Relaxed surfaces of Os4GeSi3 (P4/mmm)

Miller indices refer to the conventional cell with roughly a = 3.0 Å, c = 12.0 Å. A slab's termination, or an adsorbate's site, needn't be the most stable one. Unless it was free, the lattice is the bulk crystal's, which may come from another functional.

A (001) slab (2 Ge, 8 Os and 6 Si atoms), relaxed in PBEsol:
16
Lattice="4.1762 0 0 0 4.1762 0 0 0 26.2411" pbc="T T F"
Ge 2.088 0 7.405
Os 0 0 8.823
Os 2.088 2.088 8.823
Si 0 2.088 10.049
Si 2.088 0 10.218
Os 0 0 11.681
Os 2.088 2.088 11.681
Si 2.088 0 13.149
Si 0 2.088 13.092
Os 0 0 14.56
Os 2.088 2.088 14.56
Si 0 2.088 16.023
Si 2.088 0 16.192
Os 0 0 17.418
Os 2.088 2.088 17.418
Ge 0 2.088 18.836

A (001) slab (1 Ge, 4 Os and 3 Si atoms), relaxed in PBEsol with the first 4 atoms held:
8
Lattice="2.9531 0 0 0 2.9531 0 0 0 24.6784" pbc="T T F"
Os 0 0 10.096
Si 1.477 1.477 11.558
Os 0 0 13.019
Si 1.477 1.477 14.49
Os 0 0 7.308
Si 1.477 1.477 8.54
Os 0 0 15.861
Ge 1.477 1.477 17.603
